Relaxed point defects in Sc2V2C3 (C2/m)

Each is one defect in a periodic cell, named by the atoms that it adds and removes. Nearby atoms may have rearranged, and its site needn't be the most stable one. Unless it was free, the lattice is the bulk crystal's, which may come from another functional.

One interstitial H atom (C18HSc12V12), relaxed in r2SCAN with the lattice free:
43
Lattice="7.0896 4.8353 -5.1328 3.4008 0 -10.0122 -7.0896 4.8353 5.1328" pbc="T T T"
C 6.282 4.833 -11.284
V 5.248 3.221 -10.76
V 5.248 6.444 -10.76
C 3.432 3.222 -10.017
C 3.432 6.444 -10.017
V 7.001 4.833 -9.403
C 5.973 3.22 -8.879
C 5.973 6.446 -8.879
Sc 4.166 1.61 -8.516
Sc 4.171 4.833 -8.512
Sc 4.166 8.055 -8.516
Sc 0.996 1.61 -6.511
Sc 0.991 4.833 -6.516
Sc 0.996 8.055 -6.511
C 4.574 4.833 -6.288
C -0.812 3.22 -6.149
C -0.812 6.446 -6.149
V 3.552 3.23 -5.741
V 3.552 6.435 -5.741
V -1.84 4.833 -5.625
C 1.729 3.222 -5.011
C 1.729 6.444 -5.011
V 5.306 4.833 -4.382
V -0.087 3.221 -4.268
V -0.087 6.444 -4.268
C 4.274 3.215 -3.87
C 4.274 6.451 -3.87
C -1.121 4.833 -3.744
Sc 2.477 1.611 -3.507
Sc 2.465 4.833 -3.503
Sc 2.477 8.054 -3.507
H -4.509 4.833 -2.381
Sc -0.716 1.611 -1.509
Sc -0.705 4.833 -1.512
Sc -0.716 8.054 -1.509
C -2.514 3.215 -1.146
C -2.514 6.451 -1.146
V -3.546 4.833 -0.633
C -5.364 4.833 0.154
V -1.791 3.23 0.726
V -1.791 6.435 0.726
C -2.814 4.833 1.272
C -7.055 4.833 5.096
